Relaxed surfaces of SiMgZn2Ru16 (C2/m)

Miller indices refer to the conventional cell with roughly a = 9.4 Å, b = 5.4 Å, c = 21.4 Å, beta = 90.1°. A slab's termination, or an adsorbate's site, needn't be the most stable one. Unless it was free, the lattice is the bulk crystal's, which may come from another functional.

A (001) slab (2 Mg, 32 Ru, 2 Si and 4 Zn atoms), relaxed in r2SCAN:
40
Lattice="5.4255 0 0 2.7128 4.7149 0 0 0 34.1192" pbc="T T F"
Mg 5.426 2.649 7.245
Zn 1.322 0.295 7.508
Zn 4.104 0.295 7.508
Si 2.713 2.657 7.724
Ru 2.713 1.061 9.642
Ru 4.072 3.409 9.646
Ru 6.779 3.409 9.646
Ru 5.426 1.063 9.672
Ru 2.713 2.628 11.735
Ru 1.35 0.274 11.754
Ru 4.075 0.274 11.754
Ru 5.426 2.617 11.761
Ru 2.713 1.058 13.854
Ru 5.426 1.056 13.868
Ru 4.068 3.413 13.857
Ru 6.783 3.413 13.857
Ru 1.356 0.269 15.997
Ru 4.07 0.269 15.997
Ru 2.713 2.626 15.994
Ru 5.426 2.625 15.997
Ru 2.713 1.055 18.123
Ru 5.426 1.055 18.125
Ru 4.069 3.411 18.122
Ru 6.782 3.411 18.122
Ru 1.355 0.267 20.262
Ru 4.071 0.267 20.262
Ru 2.713 2.625 20.252
Ru 5.426 2.622 20.265
Ru 2.713 1.063 22.358
Ru 5.426 1.052 22.384
Ru 4.063 3.406 22.365
Ru 6.788 3.406 22.365
Ru 2.713 2.617 24.447
Ru 1.359 0.271 24.473
Ru 4.066 0.271 24.473
Ru 5.426 2.619 24.477
Si 5.426 1.023 26.396
Zn 4.035 3.386 26.611
Zn 6.816 3.386 26.611
Mg 2.713 1.031 26.874

A (001) slab with C added as an adsorbate (1 C, 6 Mg, 96 Ru, 6 Si and 12 Zn atoms), relaxed in r2SCAN with the first 60 atoms held:
121
Lattice="8.1383 4.7149 0 -8.1383 4.7149 0 0 0 34.1192" pbc="T T F"
Mg 0 2.649 5.995
Mg -2.713 7.364 5.995
Mg 2.713 7.364 5.995
Zn -6.816 5.01 6.258
Zn -4.035 5.01 6.258
Zn -1.391 5.01 6.258
Zn 1.391 5.01 6.258
Zn 4.035 5.01 6.258
Zn 6.816 5.01 6.258
Si -2.713 2.657 6.474
Si 2.713 2.657 6.474
Si 0 7.372 6.474
Ru 0 1.063 8.422
Ru -4.072 3.409 8.396
Ru -1.354 3.409 8.396
Ru 1.354 3.409 8.396
Ru 4.072 3.409 8.396
Ru -5.426 5.776 8.392
Ru -2.713 5.778 8.422
Ru 0 5.776 8.392
Ru 2.713 5.778 8.422
Ru 5.426 5.776 8.392
Ru -1.359 8.124 8.396
Ru 1.359 8.124 8.396
Ru -2.713 2.628 10.485
Ru 0 2.617 10.511
Ru 2.713 2.628 10.485
Ru -6.788 4.989 10.504
Ru -4.063 4.989 10.504
Ru -1.363 4.989 10.504
Ru 1.363 4.989 10.504
Ru 4.063 4.989 10.504
Ru 6.788 4.989 10.504
Ru -2.713 7.332 10.511
Ru 0 7.343 10.485
Ru 2.713 7.332 10.511
Ru 0 1.056 12.618
Ru -4.068 3.413 12.607
Ru -1.358 3.413 12.607
Ru 1.358 3.413 12.607
Ru 4.068 3.413 12.607
Ru -5.426 5.773 12.604
Ru -2.713 5.77 12.618
Ru 0 5.773 12.604
Ru 2.713 5.77 12.618
Ru 5.426 5.773 12.604
Ru -1.355 8.128 12.607
Ru 1.355 8.128 12.607
Ru -2.713 2.626 14.744
Ru 0 2.625 14.747
Ru 2.713 2.626 14.744
Ru -6.782 4.984 14.747
Ru -4.069 4.984 14.747
Ru -1.357 4.984 14.747
Ru 1.357 4.984 14.747
Ru 4.069 4.984 14.747
Ru 6.782 4.984 14.747
Ru -2.713 7.34 14.747
Ru 0 7.34 14.744
Ru 2.713 7.34 14.747
Ru 0 1.058 16.875
Ru -4.066 3.411 16.875
Ru -1.355 3.41 16.874
Ru 1.355 3.41 16.874
Ru 4.066 3.411 16.875
Ru -5.427 5.772 16.879
Ru -2.712 5.768 16.877
Ru 0 5.77 16.879
Ru 2.712 5.768 16.877
Ru 5.427 5.772 16.879
Ru -1.354 8.125 16.875
Ru 1.354 8.125 16.875
Ru -2.707 2.629 19.009
Ru 0 2.623 19.036
Ru 2.707 2.629 19.009
Ru -6.788 4.99 19.02
Ru -4.069 4.982 19.014
Ru -1.355 4.975 19.021
Ru 1.355 4.975 19.021
Ru 4.069 4.982 19.014
Ru 6.788 4.99 19.02
Ru -2.712 7.339 19.013
Ru 0 7.338 19.003
Ru 2.712 7.339 19.013
Ru -4.067 3.412 21.113
Ru -1.355 3.406 21.147
Ru 1.355 3.406 21.147
Ru 4.067 3.412 21.113
Ru -5.422 5.778 21.118
Ru -2.712 5.767 21.123
Ru 0 5.778 21.119
Ru 2.712 5.767 21.123
Ru 5.422 5.778 21.118
Ru -1.352 8.121 21.113
Ru 1.352 8.121 21.113
Ru 0 1.063 21.156
Ru -2.726 2.628 23.195
Ru 2.726 2.628 23.195
Ru -6.759 4.976 23.214
Ru -4.075 4.993 23.217
Ru -1.356 4.983 23.215
Ru 1.356 4.983 23.215
Ru 4.075 4.993 23.217
Ru 6.759 4.976 23.214
Ru -2.703 7.335 23.208
Ru 0 7.336 23.196
Ru 2.703 7.335 23.208
Ru 0 2.641 23.362
Si 0 0.821 25.118
Si -2.731 5.754 25.142
Si 2.731 5.754 25.142
Zn -4.147 3.374 25.362
Zn 4.147 3.374 25.362
Zn -1.342 8.093 25.381
Zn 1.342 8.093 25.381
Zn -1.646 3.529 25.473
Zn 1.646 3.529 25.473
Mg 0 5.72 25.553
Mg -5.447 5.788 25.604
Mg 5.447 5.788 25.604
C 0 2.509 25.77

A (001) slab with O added as an adsorbate (6 Mg, 1 O, 96 Ru, 6 Si and 12 Zn atoms), relaxed in r2SCAN with the first 60 atoms held:
121
Lattice="8.1383 4.7149 0 -8.1383 4.7149 0 0 0 34.1192" pbc="T T F"
Mg 0 2.649 5.995
Mg -2.713 7.364 5.995
Mg 2.713 7.364 5.995
Zn -6.816 5.01 6.258
Zn -4.035 5.01 6.258
Zn -1.391 5.01 6.258
Zn 1.391 5.01 6.258
Zn 4.035 5.01 6.258
Zn 6.816 5.01 6.258
Si -2.713 2.657 6.474
Si 2.713 2.657 6.474
Si 0 7.372 6.474
Ru 0 1.063 8.422
Ru -4.072 3.409 8.396
Ru -1.354 3.409 8.396
Ru 1.354 3.409 8.396
Ru 4.072 3.409 8.396
Ru -5.426 5.776 8.392
Ru -2.713 5.778 8.422
Ru 0 5.776 8.392
Ru 2.713 5.778 8.422
Ru 5.426 5.776 8.392
Ru -1.359 8.124 8.396
Ru 1.359 8.124 8.396
Ru -2.713 2.628 10.485
Ru 0 2.617 10.511
Ru 2.713 2.628 10.485
Ru -6.788 4.989 10.504
Ru -4.063 4.989 10.504
Ru -1.363 4.989 10.504
Ru 1.363 4.989 10.504
Ru 4.063 4.989 10.504
Ru 6.788 4.989 10.504
Ru -2.713 7.332 10.511
Ru 0 7.343 10.485
Ru 2.713 7.332 10.511
Ru 0 1.056 12.618
Ru -4.068 3.413 12.607
Ru -1.358 3.413 12.607
Ru 1.358 3.413 12.607
Ru 4.068 3.413 12.607
Ru -5.426 5.773 12.604
Ru -2.713 5.77 12.618
Ru 0 5.773 12.604
Ru 2.713 5.77 12.618
Ru 5.426 5.773 12.604
Ru -1.355 8.128 12.607
Ru 1.355 8.128 12.607
Ru -2.713 2.626 14.744
Ru 0 2.625 14.747
Ru 2.713 2.626 14.744
Ru -6.782 4.984 14.747
Ru -4.069 4.984 14.747
Ru -1.357 4.984 14.747
Ru 1.357 4.984 14.747
Ru 4.069 4.984 14.747
Ru 6.782 4.984 14.747
Ru -2.713 7.34 14.747
Ru 0 7.34 14.744
Ru 2.713 7.34 14.747
Ru -0.001 1.056 16.876
Ru -4.067 3.411 16.875
Ru -1.357 3.41 16.877
Ru 1.357 3.411 16.874
Ru 4.067 3.412 16.875
Ru -5.425 5.771 16.876
Ru -2.712 5.769 16.88
Ru -0.001 5.771 16.876
Ru 2.713 5.77 16.88
Ru 5.427 5.772 16.877
Ru -1.355 8.127 16.875
Ru 1.356 8.126 16.875
Ru -2.71 2.626 19.009
Ru 0 2.62 19.027
Ru 2.713 2.625 19.005
Ru -6.789 4.988 19.013
Ru -4.069 4.982 19.016
Ru -1.356 4.978 19.016
Ru 1.36 4.982 19.011
Ru 4.071 4.986 19.016
Ru 6.787 4.988 19.02
Ru -2.712 7.339 19.014
Ru 0.002 7.342 19.004
Ru 2.714 7.34 19.02
Ru -4.065 3.409 21.124
Ru -1.356 3.403 21.135
Ru 1.366 3.413 21.118
Ru 4.064 3.411 21.112
Ru -5.43 5.771 21.116
Ru -2.709 5.765 21.131
Ru 0.001 5.778 21.106
Ru 2.716 5.767 21.135
Ru 5.429 5.778 21.122
Ru -1.352 8.121 21.113
Ru 1.354 8.135 21.121
Ru -0.002 1.059 21.151
Ru -2.717 2.615 23.22
Ru 2.732 2.618 23.186
Ru -6.772 4.989 23.234
Ru -4.069 4.992 23.22
Ru -1.355 4.991 23.217
Ru 1.362 5.002 23.205
Ru 4.074 4.994 23.222
Ru -2.717 7.322 23.2
Ru 0.007 7.324 23.183
Ru 2.701 7.341 23.225
Ru 0.016 2.643 23.277
Ru 6.766 4.969 23.257
Si -0.094 1.078 25.117
Si 2.746 5.779 25.148
Si -2.711 5.707 25.159
Zn -4.081 3.388 25.341
Zn 4.079 3.386 25.349
Zn 1.485 3.46 25.328
Zn -1.367 8.03 25.317
Zn -1.412 3.432 25.386
Zn 1.271 8.154 25.365
Mg -5.429 5.768 25.613
Mg 0.032 5.756 25.609
Mg 5.419 5.752 25.761
O -0.951 1.592 26.441
